Relaxed structures: I4/mmm Ba4As2O(101) on P-3m1 Mg3Sb2(0001)

3 cells of Ba4As2O(101) on 8 of Mg3Sb2(0001), with [1-3-1] along [5-4-10]; the film is strained by +2.5% and +1.4% in the plane and −1.1% along its normal. The learned potential PET-MAD placed the film on the substrate, for up to three pairs of terminations. DFT then relaxed up to 6 Å on each side of the interface, with the rest of the substrate held and the rest of the film rigid, and the same atoms of each slab alone.

The interface (30 As, 60 Ba, 96 Mg, 15 O and 64 Sb atoms), relaxed in r2SCAN+rVV10:
265
Lattice="-2.2795 11.8448 0 -11.3976 -3.9483 0 0 0 64.8" pbc="T T F"
Mg -9.12 -2.626 6.772
Mg -11.4 1.322 6.772
Mg -6.841 1.322 6.772
Mg -2.282 1.322 6.772
Mg -9.12 5.27 6.772
Mg -4.561 5.27 6.772
Mg -6.841 9.219 6.772
Mg -2.282 9.219 6.772
Sb -11.399 -1.31 7.484
Sb -6.84 -1.31 7.484
Sb -9.12 2.638 7.484
Sb -4.561 2.638 7.484
Sb -11.399 6.586 7.484
Sb -6.84 6.586 7.484
Sb -2.281 6.586 7.484
Sb -4.561 10.535 7.484
Mg -11.39 -3.945 9.22
Mg -9.11 0.003 9.22
Mg -4.551 0.003 9.22
Mg -11.39 3.952 9.22
Mg -6.831 3.952 9.22
Mg -2.272 3.952 9.22
Mg -9.11 7.9 9.22
Mg -4.551 7.9 9.22
Sb -9.117 -2.633 10.808
Sb -11.397 1.315 10.808
Sb -6.838 1.315 10.808
Sb -2.279 1.315 10.808
Sb -9.117 5.263 10.808
Sb -4.558 5.263 10.808
Sb -6.838 9.211 10.808
Sb -2.279 9.211 10.808
Mg -11.398 -1.316 11.814
Mg -6.839 -1.316 11.814
Mg -9.118 2.632 11.814
Mg -4.559 2.632 11.814
Mg -11.398 6.58 11.814
Mg -6.839 6.58 11.814
Mg -2.28 6.58 11.814
Mg -4.559 10.529 11.814
Mg -9.118 -2.632 13.732
Mg -11.398 1.316 13.732
Mg -6.839 1.316 13.732
Mg -2.28 1.316 13.732
Mg -9.118 5.264 13.732
Mg -4.559 5.264 13.732
Mg -6.839 9.213 13.732
Mg -2.28 9.213 13.732
Sb -11.398 -1.316 14.737
Sb -6.839 -1.316 14.737
Sb -9.118 2.632 14.737
Sb -4.559 2.632 14.737
Sb -11.398 6.58 14.737
Sb -6.839 6.58 14.737
Sb -2.28 6.58 14.737
Sb -4.559 10.529 14.737
Mg -9.118 0 16.375
Mg -4.559 0 16.375
Mg 0 0 16.375
Mg -11.398 3.948 16.375
Mg -6.839 3.948 16.375
Mg -2.28 3.948 16.375
Mg -9.118 7.896 16.375
Mg -4.559 7.896 16.375
Sb -9.118 -2.632 18.012
Sb -11.398 1.316 18.012
Sb -6.839 1.316 18.012
Sb -2.28 1.316 18.012
Sb -9.118 5.264 18.012
Sb -4.559 5.264 18.012
Sb -6.839 9.213 18.012
Sb -2.28 9.213 18.012
Mg -11.398 -1.316 19.017
Mg -6.839 -1.316 19.017
Mg -9.118 2.632 19.017
Mg -4.559 2.632 19.017
Mg -11.398 6.58 19.017
Mg -6.839 6.58 19.017
Mg -2.28 6.58 19.017
Mg -4.559 10.529 19.017
Mg -9.118 -2.632 20.935
Mg -11.398 1.316 20.935
Mg -6.839 1.316 20.935
Mg -2.28 1.316 20.935
Mg -9.118 5.264 20.935
Mg -4.559 5.264 20.935
Mg -6.839 9.213 20.935
Mg -2.28 9.213 20.935
Sb -11.398 -1.316 21.94
Sb -6.839 -1.316 21.94
Sb -9.118 2.632 21.94
Sb -4.559 2.632 21.94
Sb -11.398 6.58 21.94
Sb -6.839 6.58 21.94
Sb -2.28 6.58 21.94
Sb -4.559 10.529 21.94
Mg -9.118 0 23.578
Mg -4.559 0 23.578
Mg 0 0 23.578
Mg -11.398 3.948 23.578
Mg -6.839 3.948 23.578
Mg -2.28 3.948 23.578
Mg -9.118 7.896 23.578
Mg -4.559 7.896 23.578
Sb -9.118 -2.632 25.215
Sb -11.398 1.316 25.215
Sb -6.839 1.316 25.215
Sb -2.28 1.316 25.215
Sb -9.118 5.264 25.215
Sb -4.559 5.264 25.215
Sb -6.839 9.213 25.215
Sb -2.28 9.213 25.215
Mg -11.398 -1.316 26.221
Mg -6.839 -1.316 26.221
Mg -9.118 2.632 26.221
Mg -4.559 2.632 26.221
Mg -11.398 6.58 26.221
Mg -6.839 6.58 26.221
Mg -2.28 6.58 26.221
Mg -4.559 10.529 26.221
Mg -9.118 -2.632 28.138
Mg -11.398 1.316 28.138
Mg -6.839 1.316 28.138
Mg -2.28 1.316 28.138
Mg -9.118 5.264 28.138
Mg -4.559 5.264 28.138
Mg -6.839 9.213 28.138
Mg -2.28 9.213 28.138
Sb -11.358 -1.3 29.081
Sb -6.851 -1.336 29.12
Sb -4.575 2.565 29.065
Sb -11.346 6.512 29.125
Sb -6.851 6.603 29.089
Sb -9.079 2.663 29.191
Sb -2.259 6.548 29.205
Sb -4.527 10.547 29.232
Mg -13.514 7.815 30.249
Mg -6.729 4.014 30.355
Mg -8.957 0.095 30.542
Mg -3.161 4.155 30.932
Mg -5.202 0.253 31.205
Mg -9.722 8.014 31.241
Mg -5.243 7.759 31.368
Mg -12.224 4.223 31.501
Mg -0.673 2.53 31.803
Mg -4.756 10.779 32.334
Mg -9.255 2.957 32.357
Sb -11.581 1.321 32.528
Sb -7.325 9.488 32.479
Sb -10.037 -3.133 32.64
Sb -5.37 5.072 32.581
Sb -3.163 1.657 32.791
Sb -7.35 1.014 32.901
Sb -9.922 5.548 32.995
Sb -3.034 8.707 33.324
Mg -2.734 5.782 33.516
Mg -7.46 6.867 33.547
Mg -9.572 -0.476 33.614
Mg -5.568 2.784 34.403
Mg -12.326 6.401 34.472
Ba -9.753 8.99 35.049
Ba -1.013 2.959 35.244
O -9.57 -1.043 35.437
O -2.55 5.295 35.377
O -7.275 7.513 35.371
Ba -4.943 6.425 35.769
Ba -12.201 3.096 36.018
Ba -6.117 9.928 36.163
Ba -8.331 0.801 36.632
As -6.312 3.434 36.87
As -11.608 6.255 37.023
Ba -8.323 6.139 37.169
As -2.199 0.78 37.41
Ba -10.24 -2.478 37.542
Ba -3.187 4.045 37.654
As -6.678 -1.752 38.175
As -11.249 0.891 38.352
As -4.551 7.528 38.643
Ba -4.965 0.892 39.238
Ba -2.923 10.189 39.169
Ba -9.862 3.619 39.639
O -8.469 5.817 39.835
Ba -5.984 4.875 39.998
Ba -10.437 7.589 39.972
O -10.304 -2.765 40.104
O -3.561 3.752 40.112
Ba -1.299 2.308 40.172
Ba -9.039 -0.48 40.909
Ba -2.2 6.1 40.909
Ba -6.759 8.732 40.909
As -2.934 -0.381 41.815
As -7.493 2.251 41.815
As -12.052 4.883 41.815
Ba -10.905 -3.685 42.49
Ba -4.066 2.895 42.49
Ba -8.625 5.527 42.49
As -12.04 -0.4 43.168
As -5.201 6.18 43.168
As -9.76 8.812 43.168
Ba -5.934 -0.306 44.076
Ba -10.494 2.326 44.076
Ba -3.655 8.907 44.076
Ba -2.157 0.936 44.925
O -4.429 2.261 44.927
Ba -6.716 3.568 44.925
O -8.988 4.893 44.927
Ba -11.275 6.2 44.925
O -13.547 7.526 44.927
Ba -9.782 -1.767 45.776
Ba -2.943 4.813 45.776
Ba -7.503 7.445 45.776
As -8.236 0.964 46.682
As -12.795 3.596 46.682
As -5.957 10.177 46.682
Ba -4.809 1.608 47.358
Ba -9.368 4.24 47.358
Ba -2.53 10.821 47.358
As -1.385 2.261 48.035
As -5.944 4.893 48.035
As -10.503 7.525 48.035
Ba -6.678 -1.593 48.943
Ba -11.237 1.039 48.943
Ba -4.398 7.619 48.943
Ba -2.9 -0.351 49.792
O -5.172 0.974 49.794
Ba -7.459 2.281 49.792
O -9.731 3.606 49.794
Ba -12.018 4.913 49.792
O -2.893 10.187 49.794
Ba -10.525 -3.055 50.644
Ba -3.687 3.526 50.644
Ba -8.246 6.158 50.644
As -8.979 -0.323 51.549
As -2.141 6.257 51.549
As -6.7 8.889 51.549
Ba -5.552 0.321 52.225
Ba -10.111 2.953 52.225
Ba -3.273 9.534 52.225
As -2.128 0.974 52.903
As -6.687 3.606 52.903
As -11.246 6.238 52.903
Ba -11.907 -0.173 53.898
Ba -5.069 6.407 53.898
Ba -9.627 9.04 53.898
Ba -8.235 0.931 54.653
Ba -12.794 3.563 54.653
Ba -5.955 10.144 54.653
O -5.981 -0.426 54.833
O -10.54 2.206 54.833
O -3.702 8.786 54.833
Ba -4.418 2.281 55.281
Ba -8.977 4.913 55.281
Ba -13.536 7.546 55.281
As -9.704 -1.598 56.484
As -2.866 4.983 56.484
As -7.425 7.615 56.484
As -2.734 -0.064 57.259
As -7.293 2.568 57.259
As -11.852 5.2 57.259
Ba -6.047 -0.544 57.375
Ba -10.606 2.088 57.375
Ba -3.767 8.669 57.375
Ba -1.274 2.468 58.1
Ba -5.833 5.1 58.1
Ba -10.392 7.732 58.1

The strained slab of I4/mmm Ba4As2O(101) alone (30 As, 60 Ba and 15 O atoms), relaxed in r2SCAN+rVV10:
105
Lattice="-2.2795 11.8448 0 -11.3976 -3.9483 0 0 0 35.84" pbc="T T F"
Ba -0.752 3.377 6.537
Ba -5.311 6.01 6.537
Ba -9.871 8.642 6.537
O -9.464 -1.376 6.67
O -2.625 5.205 6.67
O -7.184 7.837 6.671
Ba -8.386 0.6 7.745
Ba -1.548 7.18 7.745
Ba -6.107 9.812 7.746
As -2.196 0.878 8.45
As -6.755 3.51 8.449
As -11.315 6.142 8.449
Ba -10.335 -2.682 8.748
Ba -3.496 3.898 8.748
Ba -8.056 6.53 8.748
As -6.697 -1.742 9.467
As -11.256 0.89 9.467
As -4.417 7.47 9.467
Ba -5.14 0.971 10.516
Ba -9.699 3.602 10.516
Ba -2.86 10.183 10.517
O -10.369 -2.797 11.335
Ba -1.332 2.34 11.329
O -3.531 3.783 11.335
Ba -5.891 4.971 11.329
O -8.09 6.415 11.335
Ba -10.45 7.604 11.329
Ba -9.03 -0.487 12.141
Ba -2.191 6.093 12.141
Ba -6.75 8.725 12.141
As -2.925 -0.388 13.046
As -7.484 2.244 13.046
As -12.043 4.876 13.046
Ba -10.896 -3.692 13.722
Ba -4.057 2.888 13.722
Ba -8.616 5.521 13.722
As -12.031 -0.407 14.4
As -5.192 6.173 14.4
As -9.751 8.806 14.4
Ba -5.926 -0.313 15.307
Ba -10.485 2.319 15.307
Ba -3.646 8.9 15.307
Ba -2.148 0.929 16.157
O -4.42 2.254 16.158
Ba -6.707 3.561 16.157
O -8.979 4.886 16.158
Ba -11.266 6.193 16.157
O -13.538 7.519 16.158
Ba -9.773 -1.774 17.008
Ba -2.934 4.806 17.008
Ba -7.494 7.438 17.008
As -8.227 0.957 17.914
As -12.786 3.589 17.914
As -5.948 10.17 17.914
Ba -4.8 1.601 18.59
Ba -9.359 4.233 18.59
Ba -2.521 10.814 18.59
As -1.376 2.254 19.267
As -5.935 4.886 19.267
As -10.494 7.519 19.267
Ba -6.669 -1.6 20.175
Ba -11.228 1.032 20.175
Ba -4.389 7.613 20.175
Ba -2.891 -0.358 21.024
O -5.163 0.967 21.026
Ba -7.45 2.274 21.024
O -9.722 3.599 21.026
Ba -12.009 4.906 21.024
O -2.884 10.18 21.026
Ba -10.516 -3.061 21.876
Ba -3.678 3.519 21.876
Ba -8.237 6.151 21.876
As -8.97 -0.33 22.781
As -2.132 6.25 22.781
As -6.691 8.883 22.781
Ba -5.543 0.314 23.457
Ba -10.102 2.946 23.457
Ba -3.264 9.527 23.457
As -2.119 0.967 24.134
As -6.678 3.599 24.134
As -11.237 6.231 24.134
Ba -11.898 -0.18 25.129
Ba -5.059 6.4 25.129
Ba -9.618 9.033 25.129
Ba -8.226 0.924 25.885
Ba -12.785 3.557 25.885
Ba -5.946 10.137 25.885
O -5.972 -0.433 26.064
O -10.531 2.199 26.064
O -3.693 8.779 26.064
Ba -4.409 2.274 26.512
Ba -8.968 4.907 26.512
Ba -13.527 7.539 26.512
As -9.696 -1.604 27.716
As -2.857 4.976 27.716
As -7.416 7.608 27.716
As -2.725 -0.071 28.49
As -7.284 2.561 28.49
As -11.843 5.193 28.49
Ba -6.038 -0.551 28.607
Ba -10.597 2.082 28.607
Ba -3.758 8.662 28.607
Ba -1.265 2.461 29.332
Ba -5.824 5.093 29.332
Ba -10.383 7.726 29.332

The interface (30 As, 60 Ba, 96 Mg, 15 O and 64 Sb atoms), relaxed in r2SCAN+rVV10:
265
Lattice="-2.2795 11.8448 0 -11.3976 -3.9483 0 0 0 64.8" pbc="T T F"
Mg -9.12 -2.626 6.636
Mg -11.4 1.322 6.636
Mg -6.841 1.322 6.636
Mg -2.282 1.322 6.636
Mg -9.12 5.27 6.636
Mg -4.561 5.27 6.636
Mg -6.841 9.219 6.636
Mg -2.282 9.219 6.636
Sb -11.399 -1.31 7.348
Sb -6.84 -1.31 7.348
Sb -9.12 2.638 7.348
Sb -4.561 2.638 7.348
Sb -11.399 6.586 7.348
Sb -6.84 6.586 7.348
Sb -2.281 6.586 7.348
Sb -4.561 10.535 7.348
Mg -11.39 -3.945 9.085
Mg -9.11 0.003 9.085
Mg -4.551 0.003 9.085
Mg -11.39 3.952 9.085
Mg -6.831 3.952 9.085
Mg -2.272 3.952 9.085
Mg -9.11 7.9 9.085
Mg -4.551 7.9 9.085
Sb -9.117 -2.633 10.673
Sb -11.397 1.315 10.673
Sb -6.838 1.315 10.673
Sb -2.279 1.315 10.673
Sb -9.117 5.263 10.673
Sb -4.558 5.263 10.673
Sb -6.838 9.211 10.673
Sb -2.279 9.211 10.673
Mg -11.398 -1.316 11.679
Mg -6.839 -1.316 11.679
Mg -9.118 2.632 11.679
Mg -4.559 2.632 11.679
Mg -11.398 6.58 11.679
Mg -6.839 6.58 11.679
Mg -2.28 6.58 11.679
Mg -4.559 10.529 11.679
Mg -9.118 -2.632 13.597
Mg -11.398 1.316 13.597
Mg -6.839 1.316 13.597
Mg -2.28 1.316 13.597
Mg -9.118 5.264 13.597
Mg -4.559 5.264 13.597
Mg -6.839 9.213 13.597
Mg -2.28 9.213 13.597
Sb -11.398 -1.316 14.602
Sb -6.839 -1.316 14.602
Sb -9.118 2.632 14.602
Sb -4.559 2.632 14.602
Sb -11.398 6.58 14.602
Sb -6.839 6.58 14.602
Sb -2.28 6.58 14.602
Sb -4.559 10.529 14.602
Mg -9.118 0 16.239
Mg -4.559 0 16.239
Mg 0 0 16.239
Mg -11.398 3.948 16.239
Mg -6.839 3.948 16.239
Mg -2.28 3.948 16.239
Mg -9.118 7.896 16.239
Mg -4.559 7.896 16.239
Sb -9.118 -2.632 17.877
Sb -11.398 1.316 17.877
Sb -6.839 1.316 17.877
Sb -2.28 1.316 17.877
Sb -9.118 5.264 17.877
Sb -4.559 5.264 17.877
Sb -6.839 9.213 17.877
Sb -2.28 9.213 17.877
Mg -11.398 -1.316 18.882
Mg -6.839 -1.316 18.882
Mg -9.118 2.632 18.882
Mg -4.559 2.632 18.882
Mg -11.398 6.58 18.882
Mg -6.839 6.58 18.882
Mg -2.28 6.58 18.882
Mg -4.559 10.529 18.882
Mg -9.118 -2.632 20.8
Mg -11.398 1.316 20.8
Mg -6.839 1.316 20.8
Mg -2.28 1.316 20.8
Mg -9.118 5.264 20.8
Mg -4.559 5.264 20.8
Mg -6.839 9.213 20.8
Mg -2.28 9.213 20.8
Sb -11.398 -1.316 21.805
Sb -6.839 -1.316 21.805
Sb -9.118 2.632 21.805
Sb -4.559 2.632 21.805
Sb -11.398 6.58 21.805
Sb -6.839 6.58 21.805
Sb -2.28 6.58 21.805
Sb -4.559 10.529 21.805
Mg -9.118 0 23.442
Mg -4.559 0 23.442
Mg 0 0 23.442
Mg -11.398 3.948 23.442
Mg -6.839 3.948 23.442
Mg -2.28 3.948 23.442
Mg -9.118 7.896 23.442
Mg -4.559 7.896 23.442
Sb -9.118 -2.632 25.08
Sb -11.398 1.316 25.08
Sb -6.839 1.316 25.08
Sb -2.28 1.316 25.08
Sb -9.118 5.264 25.08
Sb -4.559 5.264 25.08
Sb -6.839 9.213 25.08
Sb -2.28 9.213 25.08
Mg -11.398 -1.316 26.085
Mg -6.839 -1.316 26.085
Mg -9.118 2.632 26.085
Mg -4.559 2.632 26.085
Mg -11.398 6.58 26.085
Mg -6.839 6.58 26.085
Mg -2.28 6.58 26.085
Mg -4.559 10.529 26.085
Mg -9.118 -2.632 28.003
Mg -11.398 1.316 28.003
Mg -6.839 1.316 28.003
Mg -2.28 1.316 28.003
Mg -9.118 5.264 28.003
Mg -4.559 5.264 28.003
Mg -6.839 9.213 28.003
Mg -2.28 9.213 28.003
Sb -6.831 -1.296 28.919
Sb -9.17 2.605 28.949
Sb -6.87 6.604 28.861
Sb -4.569 2.659 29.016
Sb -11.399 6.568 29.038
Sb -2.258 6.654 28.951
Sb -4.541 10.508 29.026
Sb -11.421 -1.307 29.053
Mg -8.975 -0.071 30.456
Mg -9.13 8.044 30.462
Mg -1.973 4.539 30.732
Mg -4.412 -0.66 30.923
Mg -2.345 11.333 30.872
Mg -11.123 4.011 30.977
Mg -3.975 7.878 31.039
Mg -7.443 2.837 31.146
Mg -6.603 6.017 31.532
Mg -4.197 2.478 31.9
Mg -11.424 -1.589 32.016
Sb -8.867 -2.796 32.297
Sb -6.912 8.693 32.275
Sb -6.299 0.761 32.539
Sb -11.056 1.148 32.476
Sb -8.835 4.725 32.618
Sb -4.079 5.269 32.589
Sb -1.957 9.222 32.71
Sb -2.135 0.774 32.877
Mg -8.783 -0.01 33.587
Mg -4.79 9.845 33.699
Mg -10.708 6.44 33.751
Mg -1.749 6.646 33.759
Mg -6.614 -1.951 33.961
Ba -6.78 6.274 35.077
Ba -2.63 3.602 35.325
Ba -10.172 -2.823 35.46
Ba -9.38 3.019 35.808
As -8.001 -0.517 35.996
Ba -4.565 0.456 36.006
As -5.588 9.109 36.083
As -1.278 6.384 36.279
Ba -2.309 9.537 36.257
As -10.297 6.566 36.418
As -5.552 3.876 37.197
As -1.257 1.447 37.452
Ba -8.587 9.257 38.046
Ba -10.959 0.227 38.235
Ba -4.01 6.614 38.183
O -5.026 -0.214 38.531
Ba -7.145 1.305 38.643
O -9.41 2.682 38.561
Ba -11.501 4.238 38.771
O -2.42 9.479 38.807
Ba -4.888 10.643 38.813
Ba -7.73 4.978 39.575
Ba -3.435 2.605 39.682
Ba -12.771 7.886 39.732
As -8.642 -1.257 40.544
As -1.804 5.323 40.544
As -6.363 7.955 40.544
Ba -5.239 -0.599 41.22
Ba -9.798 2.033 41.22
Ba -2.959 8.613 41.22
As -1.827 0.06 41.897
As -6.386 2.692 41.897
As -10.945 5.325 41.897
Ba -11.636 -1.186 42.805
Ba -4.798 5.394 42.805
Ba -9.357 8.027 42.805
O -5.607 -1.231 43.656
Ba -7.89 0.074 43.654
O -10.166 1.401 43.656
Ba -12.45 2.707 43.654
O -3.327 7.982 43.656
Ba -5.611 9.287 43.654
Ba -4.139 1.332 44.506
Ba -8.698 3.964 44.506
Ba -13.258 6.596 44.506
As -9.386 -2.545 45.411
As -2.547 4.036 45.411
As -7.106 6.668 45.411
Ba -5.982 -1.887 46.087
Ba -10.541 0.746 46.087
Ba -3.703 7.326 46.087
As -7.129 1.405 46.765
As -11.688 4.037 46.765
As -4.849 10.618 46.765
Ba -0.982 1.475 47.672
Ba -5.541 4.107 47.672
Ba -10.1 6.739 47.672
Ba -8.633 -1.213 48.522
O -10.909 0.114 48.523
Ba -1.795 5.368 48.522
O -4.07 6.695 48.523
Ba -6.354 8 48.522
O -8.629 9.327 48.523
Ba -4.883 0.044 49.373
Ba -9.442 2.677 49.373
Ba -2.603 9.257 49.373
As -3.29 2.749 50.279
As -7.849 5.381 50.279
As -12.408 8.013 50.279
Ba -11.284 -0.542 50.955
Ba -4.446 6.039 50.955
Ba -9.005 8.671 50.955
As -7.872 0.118 51.632
As -12.431 2.75 51.632
As -5.592 9.331 51.632
Ba -1.725 0.188 52.54
Ba -6.284 2.82 52.54
Ba -10.843 5.452 52.54
Ba -9.377 -2.5 53.389
O -11.652 -1.173 53.391
Ba -2.538 4.08 53.389
O -4.813 5.407 53.391
Ba -7.097 6.713 53.389
O -9.372 8.04 53.391
Ba -5.621 -1.267 54.159
Ba -10.18 1.365 54.159
Ba -3.341 7.945 54.159
As -4.03 1.499 55.181
As -8.589 4.131 55.181
As -13.148 6.763 55.181
Ba -11.826 -1.484 55.963
Ba -4.987 5.096 55.963
Ba -9.546 7.729 55.963
As -8.571 -1.117 56.304
As -1.733 5.464 56.304
As -6.292 8.096 56.304
Ba -6.903 1.789 56.948
Ba -11.462 4.421 56.948
Ba -4.624 11.001 56.948
O -1.228 1.103 58.01
O -5.787 3.736 58.01
O -10.346 6.368 58.01
Ba -3.178 2.971 58.187
Ba -7.737 5.603 58.187
Ba -12.296 8.235 58.187

The strained slab of I4/mmm Ba4As2O(101) alone (30 As, 60 Ba and 15 O atoms), relaxed in r2SCAN+rVV10:
105
Lattice="-2.2795 11.8448 0 -11.3976 -3.9483 0 0 0 36" pbc="T T F"
Ba -9.51 -2.758 6.63
Ba -2.671 3.822 6.629
Ba -7.23 6.455 6.629
Ba -4.719 0.274 7.328
Ba -9.275 2.907 7.329
Ba -2.438 9.484 7.327
As -8.037 -0.211 7.407
As -12.594 2.42 7.407
As -5.758 9.003 7.405
As -1.073 1.323 8.19
As -5.632 3.955 8.19
As -10.193 6.588 8.189
Ba -10.909 0.078 9.412
Ba -4.067 6.661 9.413
Ba -8.628 9.289 9.413
O -4.781 0.165 9.872
O -9.338 2.799 9.872
O -2.505 9.371 9.87
Ba -7.089 1.43 10.008
Ba -11.647 4.065 10.007
Ba -4.809 10.644 10.007
Ba -3.435 2.49 10.801
Ba -7.989 5.12 10.801
Ba -12.551 7.756 10.803
As -8.633 -1.263 11.782
As -1.794 5.318 11.782
As -6.354 7.95 11.782
Ba -5.23 -0.605 12.458
Ba -9.789 2.027 12.458
Ba -2.95 8.608 12.458
As -1.817 0.055 13.135
As -6.376 2.687 13.135
As -10.935 5.319 13.135
Ba -11.627 -1.191 14.043
Ba -4.788 5.389 14.043
Ba -9.347 8.021 14.043
O -5.598 -1.236 14.894
Ba -7.881 0.069 14.892
O -10.156 1.396 14.894
Ba -12.44 2.701 14.892
O -3.318 7.976 14.894
Ba -5.602 9.282 14.892
Ba -4.13 1.326 15.744
Ba -8.689 3.958 15.744
Ba -13.248 6.591 15.744
As -9.376 -2.55 16.649
As -2.538 4.03 16.649
As -7.097 6.663 16.649
Ba -5.973 -1.892 17.325
Ba -10.532 0.74 17.325
Ba -3.693 7.321 17.325
As -7.119 1.4 18.003
As -11.679 4.032 18.003
As -4.84 10.612 18.003
Ba -0.972 1.47 18.91
Ba -5.532 4.102 18.91
Ba -10.091 6.734 18.91
Ba -8.624 -1.218 19.759
O -10.9 0.109 19.761
Ba -1.786 5.362 19.759
O -4.061 6.689 19.761
Ba -6.345 7.995 19.759
O -8.62 9.321 19.761
Ba -4.873 0.039 20.611
Ba -9.432 2.671 20.611
Ba -2.594 9.252 20.611
As -3.281 2.743 21.517
As -7.84 5.376 21.517
As -12.399 8.008 21.517
Ba -11.275 -0.547 22.192
Ba -4.436 6.033 22.192
Ba -8.996 8.666 22.192
As -7.863 0.113 22.87
As -12.422 2.745 22.87
As -5.583 9.325 22.87
Ba -1.716 0.183 23.778
Ba -6.275 2.815 23.778
Ba -10.834 5.447 23.778
Ba -9.367 -2.505 24.627
O -11.643 -1.178 24.629
Ba -2.529 4.075 24.627
O -4.804 5.402 24.629
Ba -7.088 6.707 24.627
O -9.363 8.034 24.629
Ba -5.612 -1.273 25.397
Ba -10.171 1.36 25.397
Ba -3.332 7.94 25.397
As -4.021 1.493 26.418
As -8.58 4.126 26.418
As -13.139 6.758 26.418
Ba -11.816 -1.49 27.201
Ba -4.978 5.091 27.201
Ba -9.537 7.723 27.201
As -8.562 -1.122 27.541
As -1.723 5.458 27.541
As -6.282 8.091 27.541
Ba -6.894 1.783 28.185
Ba -11.453 4.415 28.185
Ba -4.614 10.996 28.185
O -1.218 1.098 29.248
O -5.777 3.73 29.248
O -10.336 6.362 29.248
Ba -3.169 2.965 29.425
Ba -7.728 5.597 29.425
Ba -12.287 8.23 29.425
